Relaxed surfaces of Hf10Si8Ge4SbTe (Pmm2)

Miller indices refer to the conventional cell with roughly a = 3.7 Å, b = 3.7 Å, c = 30.8 Å. A slab's termination, or an adsorbate's site, needn't be the most stable one. Unless it was free, the lattice is the bulk crystal's, which may come from another functional.

A (112) slab (16 Ge, 40 Hf, 4 Sb, 32 Si and 4 Te atoms), relaxed in r2SCAN with the first 42 atoms held:
96
Lattice="5.2851 0 0 0.0043 31.2131 0 0 0 25.282" pbc="T T F"
Hf 1.318 3.138 10.691
Ge 1.32 19.225 10.773
Ge 3.963 19.217 10.772
Hf 3.961 5.16 11.038
Hf 2.64 12.545 10.966
Si 1.318 5.795 11.147
Si 5.285 28.667 11.055
Sb 5.283 13.669 11.159
Hf 2.643 29.306 11.165
Hf 5.281 0.112 11.512
Te 2.64 15.717 11.511
Si 3.963 23.627 11.53
Si 2.638 0.752 11.622
Hf 1.32 24.257 11.638
Hf 5.283 16.908 11.716
Ge 1.318 10.216 11.907
Ge 3.961 10.196 11.904
Hf 3.963 26.281 11.986
Si 1.32 26.921 12.096
Hf 2.64 21.14 12.443
Si 5.283 21.898 12.573
Si 5.281 7.08 12.709
Hf 2.638 7.824 12.837
Si 1.316 2.05 13.185
Hf 3.958 2.69 13.295
Ge 1.318 18.769 13.376
Ge 3.961 18.777 13.378
Hf 1.316 4.713 13.643
Hf 5.281 12.097 13.571
Si 2.64 28.22 13.659
Si 3.958 5.348 13.752
Sb 2.638 13.221 13.764
Hf 5.283 28.859 13.769
Te 5.281 15.27 14.116
Si 1.318 23.18 14.134
Hf 2.64 30.877 14.116
Si 5.279 0.305 14.226
Hf 3.961 23.81 14.242
Hf 2.638 16.46 14.32
Ge 1.316 9.749 14.508
Ge 3.958 9.769 14.511
Hf 1.318 25.834 14.59
Si 0.025 7.893 7.433
Sb 2.649 13.151 7.732
Si 1.365 2.974 7.878
Hf 2.655 8.605 7.857
Hf 3.948 3.529 8.241
Ge 4.042 19.758 8.245
Si 3.936 6.186 8.322
Ge 1.411 19.869 8.267
Si 2.616 29.158 8.356
Hf 1.301 5.607 8.524
Hf 0.012 13.019 8.512
Te 0.008 16.174 8.591
Hf 0.025 29.74 8.702
Si 0.001 1.184 8.763
Si 1.32 24.111 8.838
Hf 2.636 0.596 8.98
Hf 2.657 17.457 9.149
Ge 1.336 10.654 9.224
Ge 3.949 10.652 9.219
Hf 4 24.691 9.183
Si 3.994 27.362 9.249
Hf 1.358 26.776 9.448
Si 2.684 22.307 9.702
Hf 0.033 21.699 9.9
Si 2.674 7.466 10.15
Hf 0.001 8.211 10.252
Si 3.988 2.465 10.616
Si 3.986 26.504 14.665
Hf 5.281 20.75 15.019
Si 2.668 21.517 15.121
Hf 0.055 7.316 15.399
Si 2.696 6.613 15.536
Hf 1.356 2.197 15.834
Si 3.991 1.606 16.031
Hf 4.011 4.276 16.097
Hf 2.631 11.643 16.107
Ge 1.312 18.375 16.089
Ge 3.947 18.367 16.104
Hf 2.637 28.376 16.3
Si 1.322 4.86 16.454
Si 5.287 27.788 16.515
Hf 0.023 30.443 16.579
Hf 5.272 16.126 16.708
Hf 1.3 23.364 16.752
Si 2.614 31.026 16.925
Ge 1.422 9.21 17.011
Si 3.938 22.793 16.955
Hf 3.949 25.445 17.043
Ge 4.02 9.252 17.078
Sb 5.268 11.969 17.113
Te 2.627 14.944 17.059
Hf 2.647 20.397 17.427
Si 1.362 25.999 17.403
Si 0.012 21.069 17.847

A (111) slab (16 Ge, 40 Hf, 4 Sb, 32 Si and 4 Te atoms), relaxed in r2SCAN with the first 37 atoms held:
96
Lattice="5.2851 0 0 2.6447 30.8757 0 0 0 25.5307" pbc="T T F"
Si 3.961 27.102 10.801
Hf 5.281 12.682 10.889
Sb 2.638 13.818 10.986
Te 5.281 15.889 11.164
Hf 2.638 17.092 11.267
Si 1.316 2.638 11.352
Hf 3.958 3.285 11.408
Hf 1.316 5.33 11.583
Si 3.958 5.971 11.638
Hf 5.281 21.371 11.635
Si 2.638 22.137 11.701
Ge 1.316 10.421 12.021
Ge 3.958 10.441 12.022
Si 5.281 28.528 12.25
Hf 2.638 29.174 12.305
Hf 2.636 0.339 12.481
Si 5.279 0.986 12.536
Ge 3.958 19.087 12.765
Ge 6.601 19.096 12.766
Si 2.636 7.384 13.086
Si 3.958 23.546 13.148
Hf 5.279 8.136 13.15
Hf 6.601 24.183 13.203
Hf 3.958 26.229 13.378
Si 6.601 26.876 13.434
Hf 2.636 12.455 13.521
Sb 5.279 13.592 13.619
Te 2.636 15.663 13.797
Hf 5.279 16.866 13.9
Si 3.956 2.412 13.985
Hf 1.314 3.059 14.04
Hf 3.956 5.104 14.216
Si 1.314 5.745 14.271
Hf 2.636 21.145 14.268
Si 5.279 21.911 14.334
Ge 1.314 10.215 14.655
Ge 3.956 10.195 14.653
Sb 5.284 13.068 7.612
Ge 6.358 19.841 7.712
Si 2.668 7.751 7.762
Si 3.955 23.982 7.793
Hf 5.299 8.5 8.124
Hf 6.654 24.645 8.127
Si 6.563 27.309 8.073
Te 2.644 16.28 8.201
Hf 3.982 26.618 8.256
Hf 2.649 12.949 8.403
Si 3.996 2.877 8.618
Si 1.29 6.125 8.787
Hf 5.296 17.445 8.753
Si 5.329 22.329 8.848
Hf 1.296 3.469 8.907
Hf 3.941 5.563 9.039
Hf 2.669 21.697 9.063
Ge 1.308 10.658 9.305
Ge 3.977 10.662 9.302
Si 2.67 28.817 9.381
Si 2.627 1.161 9.659
Hf 5.313 29.319 9.724
Hf 5.267 0.618 9.911
Ge 3.974 19.383 10.09
Ge 6.646 19.345 10.16
Si 5.313 7.557 10.505
Hf 2.64 8.304 10.543
Si 6.564 23.74 10.573
Hf 3.943 24.41 10.601
Hf 6.618 26.451 10.764
Si 2.67 28.282 14.836
Hf 5.297 28.944 14.917
Hf 5.26 0.116 15.097
Si 2.605 0.783 15.13
Ge 4.015 18.902 15.339
Ge 6.577 18.92 15.398
Hf 2.695 7.843 15.746
Hf 3.929 23.885 15.786
Si 5.335 7.157 15.941
Si 6.568 23.365 15.974
Hf 6.566 26.083 15.957
Hf 5.267 12.207 16.082
Si 3.928 26.57 16.299
Hf 2.619 16.824 16.429
Hf 3.999 2.792 16.601
Hf 1.362 4.879 16.701
Si 1.351 2.21 16.85
Te 5.26 15.626 16.777
Hf 5.317 20.969 16.761
Si 3.96 5.492 17.006
Sb 2.618 12.615 17.058
Si 2.679 21.749 17.107
Ge 4.069 9.856 17.194
Ge 1.375 9.91 17.256
Hf 2.617 28.769 17.398
Si 5.332 28.078 17.608
Hf 5.298 30.74 17.577
Ge 3.454 19.178 17.797
Si 5.224 0.517 17.89

A (111) slab (16 Ge, 40 Hf, 4 Sb, 32 Si and 4 Te atoms), relaxed in r2SCAN with the first 40 atoms held:
96
Lattice="5.2851 0 0 2.6447 30.8757 0 0 0 26.0472" pbc="T T F"
Si 5.281 7.61 10.969
Hf 2.638 8.362 11.033
Si 6.603 23.773 11.031
Hf 3.961 24.409 11.086
Hf 6.603 26.455 11.262
Si 3.961 27.102 11.317
Hf 5.281 12.682 11.404
Sb 2.638 13.818 11.502
Te 5.281 15.889 11.68
Hf 2.638 17.092 11.783
Si 1.316 2.638 11.868
Hf 3.958 3.285 11.923
Hf 1.316 5.33 12.099
Si 3.958 5.971 12.154
Hf 5.281 21.371 12.151
Si 2.638 22.137 12.217
Ge 1.316 10.421 12.536
Ge 3.958 10.441 12.538
Si 5.281 28.528 12.766
Hf 2.638 29.174 12.821
Hf 2.636 0.339 12.996
Si 5.279 0.986 13.052
Ge 3.958 19.087 13.281
Ge 6.601 19.096 13.282
Si 2.636 7.384 13.602
Hf 5.279 8.136 13.666
Si 3.958 23.546 13.664
Hf 6.601 24.183 13.719
Hf 3.958 26.229 13.894
Si 6.601 26.876 13.95
Hf 2.636 12.455 14.037
Sb 5.279 13.592 14.135
Te 2.636 15.663 14.313
Hf 5.279 16.866 14.416
Si 3.956 2.412 14.501
Hf 1.314 3.059 14.556
Hf 3.956 5.104 14.732
Si 1.314 5.745 14.787
Hf 2.636 21.145 14.784
Si 5.279 21.911 14.85
Si 5.217 28.993 7.409
Si 5.325 1.427 7.693
Hf 2.646 29.644 7.722
Hf 2.611 0.737 7.904
Sb 5.28 13.086 8.108
Si 2.654 7.741 8.256
Si 3.942 24.022 8.301
Si 6.627 27.307 8.453
Hf 5.284 8.522 8.601
Hf 6.64 24.644 8.603
Te 2.626 16.242 8.72
Hf 3.987 26.721 8.699
Hf 2.642 12.986 8.908
Si 3.914 2.931 9.004
Hf 1.268 3.418 9.345
Si 1.272 6.129 9.294
Hf 5.272 17.331 9.365
Si 5.32 22.367 9.383
Hf 3.919 5.593 9.542
Hf 2.686 21.744 9.649
Ge 1.3 10.683 9.812
Ge 3.976 10.691 9.791
Si 2.604 28.732 10.172
Hf 5.258 29.396 10.203
Hf 5.296 0.568 10.384
Ge 6.615 19.385 10.431
Si 2.67 1.225 10.467
Ge 3.965 19.377 10.513
Ge 3.961 10.179 15.119
Ge 1.311 10.182 15.193
Hf 5.263 28.893 15.388
Hf 0.021 0.19 15.58
Si 2.624 28.35 15.646
Si 2.663 0.693 15.919
Ge 6.575 18.897 15.913
Ge 3.951 18.89 15.956
Hf 2.693 7.835 16.264
Hf 3.945 23.947 16.266
Si 5.338 7.156 16.448
Hf 6.584 26.034 16.39
Si 6.558 23.374 16.474
Hf 5.253 12.199 16.59
Si 3.997 26.638 16.684
Hf 2.549 16.724 16.965
Hf 3.98 2.88 17.057
Si 1.273 2.195 17.241
Hf 1.359 4.86 17.22
Te 5.181 15.425 17.196
Hf 5.405 20.954 17.344
Si 3.954 5.51 17.532
Sb 2.608 12.574 17.594
Si 2.76 21.912 17.584
Ge 4.052 9.863 17.659
Ge 1.363 9.873 17.805
Ge 6.462 18.518 18.54
Ge 3.342 19.664 18.597

A (110) slab (16 Ge, 40 Hf, 4 Sb, 32 Si and 4 Te atoms), relaxed in r2SCAN with the first 48 atoms held:
96
Lattice="5.2851 0 0 0 30.7624 0 0 0 24.2489" pbc="T T F"
Hf 2.64 1.021 10.143
Si 5.283 1.671 10.143
Si 2.64 8.092 10.143
Hf 5.283 8.847 10.143
Hf 2.64 13.182 10.143
Sb 5.283 14.323 10.143
Te 2.64 16.401 10.143
Hf 5.283 17.609 10.143
Hf 2.64 21.904 10.143
Si 5.283 22.673 10.143
Si 2.64 29.087 10.143
Hf 5.283 29.736 10.143
Si 3.961 3.215 11.464
Hf 1.318 3.865 11.464
Hf 3.961 5.917 11.464
Si 1.318 6.561 11.464
Ge 1.318 11.047 11.464
Ge 3.961 11.027 11.464
Ge 1.318 19.725 11.464
Ge 3.961 19.733 11.464
Si 1.318 24.201 11.464
Hf 3.961 24.84 11.464
Hf 1.318 26.893 11.464
Si 3.961 27.542 11.464
Hf 5.281 1.021 12.785
Si 2.638 1.671 12.785
Si 5.281 8.092 12.785
Hf 2.638 8.847 12.785
Hf 5.281 13.182 12.785
Sb 2.638 14.323 12.785
Te 5.281 16.401 12.785
Hf 2.638 17.609 12.785
Hf 5.281 21.904 12.785
Si 2.638 22.673 12.785
Si 5.281 29.087 12.785
Hf 2.638 29.736 12.785
Si 1.316 3.215 14.106
Hf 3.958 3.865 14.106
Hf 1.316 5.917 14.106
Si 3.958 6.561 14.106
Ge 1.316 11.027 14.106
Ge 3.958 11.047 14.106
Ge 1.316 19.733 14.106
Ge 3.958 19.725 14.106
Si 3.958 24.201 14.106
Hf 1.316 24.84 14.106
Hf 3.958 26.893 14.106
Si 1.316 27.542 14.106
Sb 2.642 14.159 7.08
Te 0.001 16.539 7.162
Si 2.686 1.661 7.387
Si 0.003 8.004 7.426
Si 2.633 22.751 7.423
Si 5.236 29.096 7.388
Hf 5.259 0.987 7.637
Hf 5.283 13.305 7.629
Hf 2.664 29.77 7.636
Hf 2.641 8.795 7.706
Hf 2.646 17.53 7.671
Hf 5.28 21.97 7.707
Si 1.272 3.265 8.574
Si 3.918 6.476 8.608
Si 4.003 24.282 8.606
Si 1.366 27.492 8.574
Ge 1.318 11.052 8.692
Ge 3.935 11.055 8.678
Ge 1.325 19.724 8.695
Ge 3.975 19.722 8.666
Hf 3.908 3.778 8.875
Hf 1.277 5.963 8.893
Hf 1.359 24.794 8.893
Hf 4.015 26.979 8.875
Hf 2.663 1.088 15.371
Hf 0.048 8.771 15.406
Hf 2.633 13.162 15.37
Hf 5.258 17.725 15.41
Hf 2.608 22.022 15.385
Hf 5.255 29.666 15.373
Si 2.694 8.107 15.633
Si 0.019 1.618 15.666
Te 2.616 16.396 15.683
Si 5.24 22.577 15.678
Si 2.614 29.132 15.661
Sb 5.272 13.619 16.33
Hf 1.337 3.9 16.611
Hf 4.002 5.886 16.607
Hf 3.927 24.859 16.608
Hf 1.296 26.851 16.608
Ge 1.406 10.917 16.661
Ge 4.002 10.931 16.707
Ge 3.863 19.819 16.681
Ge 1.208 19.977 16.683
Si 3.916 3.231 16.855
Si 1.312 6.562 16.863
Si 1.324 24.191 16.853
Si 4.003 27.516 16.855

A (110) slab (16 Ge, 40 Hf, 4 Sb, 32 Si and 4 Te atoms), relaxed in r2SCAN with the first 48 atoms held:
96
Lattice="5.2851 0 0 0 30.7624 0 0 0 26.8914" pbc="T T F"
Si 3.961 3.215 11.464
Hf 1.318 3.865 11.464
Hf 3.961 5.917 11.464
Si 1.318 6.561 11.464
Ge 1.318 11.047 11.464
Ge 3.961 11.027 11.464
Ge 1.318 19.725 11.464
Ge 3.961 19.733 11.464
Si 1.318 24.201 11.464
Hf 3.961 24.84 11.464
Hf 1.318 26.893 11.464
Si 3.961 27.542 11.464
Hf 5.281 1.021 12.785
Si 2.638 1.671 12.785
Si 5.281 8.092 12.785
Hf 2.638 8.847 12.785
Hf 5.281 13.182 12.785
Sb 2.638 14.323 12.785
Te 5.281 16.401 12.785
Hf 2.638 17.609 12.785
Hf 5.281 21.904 12.785
Si 2.638 22.673 12.785
Si 5.281 29.087 12.785
Hf 2.638 29.736 12.785
Si 1.316 3.215 14.106
Hf 3.958 3.865 14.106
Hf 1.316 5.917 14.106
Si 3.958 6.561 14.106
Ge 1.316 11.027 14.106
Ge 3.958 11.047 14.106
Ge 1.316 19.733 14.106
Ge 3.958 19.725 14.106
Si 3.958 24.201 14.106
Hf 1.316 24.84 14.106
Hf 3.958 26.893 14.106
Si 1.316 27.542 14.106
Hf 2.636 1.021 15.428
Si 5.279 1.671 15.428
Si 2.636 8.092 15.428
Hf 5.279 8.847 15.428
Hf 2.636 13.182 15.428
Sb 5.279 14.323 15.428
Te 2.636 16.401 15.428
Hf 5.279 17.609 15.428
Hf 2.636 21.904 15.428
Si 5.279 22.673 15.428
Si 2.636 29.087 15.428
Hf 5.279 29.736 15.428
Si 2.697 1.662 7.41
Si 5.222 29.096 7.409
Hf 5.267 0.986 7.669
Hf 2.65 29.773 7.669
Si 1.29 3.263 8.592
Si 1.344 27.496 8.591
Si 3.983 6.568 8.729
Si 3.935 24.192 8.729
Hf 3.932 3.829 8.892
Hf 3.987 26.928 8.89
Hf 1.284 5.909 8.969
Hf 1.351 24.852 8.969
Sb 0 14.165 9.752
Te 2.64 16.587 9.802
Si 2.601 8.109 9.959
Si 0.033 22.65 9.958
Hf 2.662 1.026 10.156
Si 0.031 1.696 10.181
Si 2.604 29.062 10.181
Hf 5.258 29.731 10.155
Hf 5.24 8.737 10.294
Hf 2.639 13.27 10.294
Hf 0.004 17.566 10.332
Hf 2.679 22.023 10.292
Hf 1.324 3.846 16.612
Hf 1.304 26.911 16.611
Hf 3.998 5.946 16.665
Ge 3.949 11.018 16.7
Hf 3.929 24.806 16.67
Si 3.918 3.208 16.834
Ge 1.306 11.023 16.765
Ge 3.957 19.743 16.759
Ge 1.323 19.763 16.753
Si 3.997 27.547 16.837
Si 1.365 6.5 16.948
Si 1.283 24.259 16.938
Hf 2.626 8.828 17.975
Hf 5.262 13.157 17.986
Hf 2.612 17.717 18.035
Hf 0.035 21.971 17.962
Si 5.267 7.989 18.148
Si 2.673 22.745 18.172
Te 5.257 16.388 18.325
Sb 2.622 13.575 19.031
Ge 3.992 10.947 19.241
Ge 1.174 19.681 19.326
Ge 3.781 20.145 19.312
Ge 1.299 10.914 19.373
